Relaxed structures: Pm-3m VTc(111) on Pnma BiF3(100)

2 cells of VTc(111) on 1 of BiF3(100), with [10-1] along [001]; the film is strained by +2.9% and −2.9% in the plane and +0.3% along its normal. The learned potential PET-MAD placed the film on the substrate, for up to three pairs of terminations. DFT then relaxed up to 6 Å on each side of the interface, with the rest of the substrate held and the rest of the film rigid, and the same atoms of each slab alone.

The interface (12 Bi, 36 F, 14 Tc and 14 V atoms), relaxed in r2SCAN+rVV10:
76
Lattice="4.3694 0 0 0 7.1461 0 0 0 46.08" pbc="T T F"
F 2.31 1.78 6.727
Bi 4.094 1.781 7.889
F 0.428 4.011 7.971
F 0.437 6.705 7.967
F 2.664 0.524 9.17
F 2.661 3.041 9.169
Bi 1.617 5.353 9.274
F 0.304 1.781 10.204
F 4.081 5.359 10.342
Bi 2.443 1.782 11.17
F 1.73 4.055 11.343
F 1.735 6.655 11.344
F 3.943 0.486 12.553
F 3.943 3.087 12.553
Bi 0.295 5.36 12.78
F 1.885 1.787 13.567
F 2.485 5.36 13.761
Bi 4.074 1.787 14.548
F 0.427 4.059 14.775
F 0.427 6.66 14.775
F 2.611 0.486 15.944
F 2.611 3.087 15.944
Bi 1.89 5.36 16.17
F 0.3 1.787 16.957
F 4.069 5.36 17.151
Bi 2.48 1.787 17.938
F 1.758 4.059 18.165
F 1.758 6.66 18.165
F 3.943 0.486 19.334
F 3.943 3.087 19.334
Bi 0.295 5.36 19.561
F 1.885 1.787 20.347
F 2.485 5.36 20.542
Bi 4.074 1.787 21.328
F 0.442 4.023 21.579
F 0.423 6.701 21.553
F 2.564 0.557 22.785
F 2.64 3.072 22.816
Bi 1.698 5.38 23.123
F 0.382 1.684 23.794
F 3.976 5.474 23.884
Bi 2.36 1.808 24.636
F 1.444 3.903 24.89
F 1.788 6.737 25.052
F 0.831 1.619 26.593
F 2.993 3.356 26.814
Bi 0.657 5.451 27.173
F 3.09 0.761 27.438
V 0.444 1.007 28.273
V 2.768 4.049 28.445
Tc 2.734 6.667 29.13
Tc 0.575 3.134 29.402
V 0.547 5.562 30.117
V 2.725 1.906 30.152
Tc 0.549 0.717 30.957
Tc 2.739 4.342 31.011
V 2.728 6.683 31.812
V 0.547 3.107 31.858
Tc 2.737 1.9 32.692
Tc 0.549 5.482 32.698
V 0.549 0.705 33.548
V 2.735 4.282 33.546
Tc 0.549 3.086 34.443
Tc 2.734 6.659 34.443
V 2.734 1.878 35.309
V 0.549 5.451 35.309
Tc 0.551 0.674 36.158
Tc 2.736 4.247 36.158
V 0.55 3.045 37.054
V 2.735 6.618 37.054
Tc 2.737 1.842 37.892
Tc 0.552 5.415 37.892
V 0.551 0.643 38.668
V 2.736 4.216 38.668
Tc 0.553 2.998 39.394
Tc 2.738 6.571 39.394

The strained slab of Pm-3m VTc(111) alone (14 Tc and 14 V atoms), relaxed in r2SCAN+rVV10:
28
Lattice="4.3694 0 0 0 7.1461 0 0 0 24" pbc="T T F"
V 0.549 0.73 6.582
V 2.734 4.303 6.582
Tc 0.549 3.117 7.285
Tc 2.734 6.69 7.285
V 2.734 1.907 8.003
V 0.549 5.48 8.003
Tc 0.549 0.718 8.947
Tc 2.734 4.291 8.947
V 0.549 3.103 9.803
V 2.734 6.676 9.803
Tc 2.734 1.89 10.682
Tc 0.549 5.463 10.682
V 0.549 0.686 11.538
V 2.734 4.259 11.538
Tc 0.549 3.072 12.424
Tc 2.734 6.645 12.424
V 2.734 1.864 13.29
V 0.549 5.437 13.29
Tc 0.551 0.66 14.139
Tc 2.736 4.233 14.139
V 0.551 3.031 15.035
V 2.736 6.604 15.035
Tc 2.737 1.828 15.873
Tc 0.553 5.401 15.873
V 0.552 0.629 16.649
V 2.736 4.202 16.649
Tc 0.553 2.984 17.375
Tc 2.738 6.557 17.375

The interface (12 Bi, 36 F, 14 Tc and 14 V atoms), relaxed in r2SCAN+rVV10:
76
Lattice="4.3694 0 0 0 7.1461 0 0 0 46.08" pbc="T T F"
F 2.31 1.78 6.855
Bi 4.094 1.781 8.017
F 0.428 4.011 8.1
F 0.437 6.705 8.095
F 2.664 0.524 9.299
F 2.661 3.041 9.298
Bi 1.617 5.353 9.403
F 0.304 1.781 10.333
F 4.081 5.359 10.471
Bi 2.443 1.782 11.298
F 1.73 4.055 11.471
F 1.735 6.655 11.473
F 3.943 0.486 12.682
F 3.943 3.087 12.682
Bi 0.295 5.36 12.909
F 1.885 1.787 13.695
F 2.485 5.36 13.889
Bi 4.074 1.787 14.676
F 0.427 4.059 14.903
F 0.427 6.66 14.903
F 2.611 0.486 16.072
F 2.611 3.087 16.072
Bi 1.89 5.36 16.299
F 0.3 1.787 17.085
F 4.069 5.36 17.28
Bi 2.48 1.787 18.067
F 1.758 4.059 18.293
F 1.758 6.66 18.293
F 3.943 0.486 19.462
F 3.943 3.087 19.462
Bi 0.295 5.36 19.689
F 1.885 1.787 20.476
F 2.485 5.36 20.67
Bi 4.074 1.787 21.457
F 0.435 4.031 21.687
F 0.443 6.68 21.696
F 2.624 0.509 22.924
F 2.617 3.059 22.916
Bi 1.784 5.344 23.184
F 0.426 1.796 23.824
F 4.037 5.332 24.026
Bi 2.329 1.801 24.8
F 1.7 6.708 25.083
F 1.682 3.958 25.159
F 0.676 1.616 26.429
Bi 0.294 5.652 26.948
F 2.781 0.63 27.231
F 3.499 3.239 27.462
Tc 0.034 1.244 28.373
Tc 2.293 4.67 28.505
V 2.208 0.035 29.017
V 0.173 3.533 29.207
Tc 0.083 5.963 29.998
Tc 2.261 2.339 30.087
V 0.09 1.143 30.856
V 2.294 4.772 30.864
Tc 2.276 7.112 31.744
Tc 0.096 3.55 31.753
V 2.277 2.349 32.593
V 0.095 5.919 32.603
Tc 0.094 1.152 33.474
Tc 2.275 4.723 33.476
V 0.092 3.538 34.349
V 2.276 7.111 34.349
Tc 2.278 2.325 35.218
Tc 0.093 5.898 35.218
V 0.091 1.12 36.045
V 2.276 4.693 36.045
Tc 0.094 3.498 36.934
Tc 2.278 7.071 36.934
V 2.279 2.309 37.856
V 0.095 5.882 37.856
Tc 0.095 1.098 38.561
Tc 2.28 4.671 38.561
V 0.097 3.471 39.299
V 2.281 7.044 39.299

The strained slab of Pm-3m VTc(111) alone (14 Tc and 14 V atoms), relaxed in r2SCAN+rVV10:
28
Lattice="4.3694 0 0 0 7.1461 0 0 0 24" pbc="T T F"
Tc 0.087 1.134 6.589
Tc 2.272 4.707 6.589
V 0.087 3.481 7.295
V 2.272 7.054 7.295
Tc 2.272 2.286 8.044
Tc 0.087 5.859 8.044
V 0.087 1.087 8.916
V 2.272 4.66 8.916
Tc 0.087 3.484 9.792
Tc 2.272 7.057 9.792
V 2.272 2.278 10.686
V 0.087 5.851 10.686
Tc 0.088 1.073 11.542
Tc 2.272 4.646 11.542
V 0.087 3.461 12.426
V 2.272 7.034 12.426
Tc 2.273 2.249 13.294
Tc 0.088 5.822 13.294
V 0.087 1.044 14.122
V 2.272 4.617 14.122
Tc 0.089 3.421 15.011
Tc 2.274 6.995 15.011
V 2.275 2.232 15.933
V 0.09 5.805 15.933
Tc 0.09 1.021 16.638
Tc 2.275 4.594 16.638
V 0.092 3.394 17.376
V 2.277 6.967 17.376

The interface (12 Bi, 36 F, 14 Tc and 14 V atoms), relaxed in r2SCAN+rVV10:
76
Lattice="4.3694 0 0 0 7.1461 0 0 0 44.8" pbc="T T F"
F 2.796 3.282 6.645
F 2.811 0.297 6.652
Bi 1.998 5.362 7.122
F 0.526 1.796 7.726
F 4.034 5.355 7.866
Bi 2.782 1.791 8.373
F 1.818 4.114 8.885
F 1.814 6.609 8.886
F 3.972 0.442 10.107
F 3.977 3.136 10.107
Bi 0.252 5.361 10.42
F 1.942 1.787 11.189
F 2.495 5.36 11.331
Bi 4.074 1.787 12.105
F 0.427 4.059 12.332
F 0.427 6.66 12.332
F 2.611 0.486 13.501
F 2.611 3.087 13.501
Bi 1.89 5.36 13.728
F 0.3 1.787 14.515
F 4.069 5.36 14.709
Bi 2.48 1.787 15.496
F 1.758 4.059 15.723
F 1.758 6.66 15.723
F 3.943 0.486 16.892
F 3.943 3.087 16.892
Bi 0.295 5.36 17.118
F 1.885 1.787 17.905
F 2.485 5.36 18.099
Bi 4.074 1.787 18.886
F 0.427 4.059 19.113
F 0.427 6.66 19.113
F 2.611 0.486 20.282
F 2.611 3.087 20.282
Bi 1.89 5.36 20.509
F 0.359 1.772 21.302
F 3.945 5.384 21.649
Bi 2.431 1.778 22.312
F 1.633 4.09 22.451
F 1.613 6.652 22.462
F 3.725 3.325 23.613
F 3.654 0.242 23.804
Bi 0.236 5.346 23.835
F 1.481 1.822 24.319
F 2.687 5.148 25.265
Bi 3.202 1.917 25.983
F 0.653 4.018 26.143
F 4.364 6.576 26.444
Tc 3.373 4.642 27.305
Tc 1.157 0.92 27.489
V 1.221 3.445 27.964
V 3.267 6.939 28.17
Tc 3.348 2.23 28.989
Tc 1.174 5.743 29.043
V 1.147 1.04 29.84
V 3.347 4.554 29.805
Tc 1.16 3.383 30.708
Tc 3.343 6.955 30.71
V 3.344 2.189 31.561
V 1.162 5.761 31.552
Tc 1.163 0.992 32.44
Tc 3.344 4.568 32.436
V 1.163 3.38 33.311
V 3.348 6.953 33.311
Tc 3.349 2.168 34.179
Tc 1.164 5.741 34.179
V 1.163 0.963 35.007
V 3.347 4.536 35.007
Tc 1.165 3.341 35.896
Tc 3.35 6.914 35.896
V 3.351 2.151 36.818
V 1.166 5.724 36.818
Tc 1.166 0.94 37.523
Tc 3.351 4.513 37.523
V 1.168 3.313 38.261
V 3.353 6.886 38.261
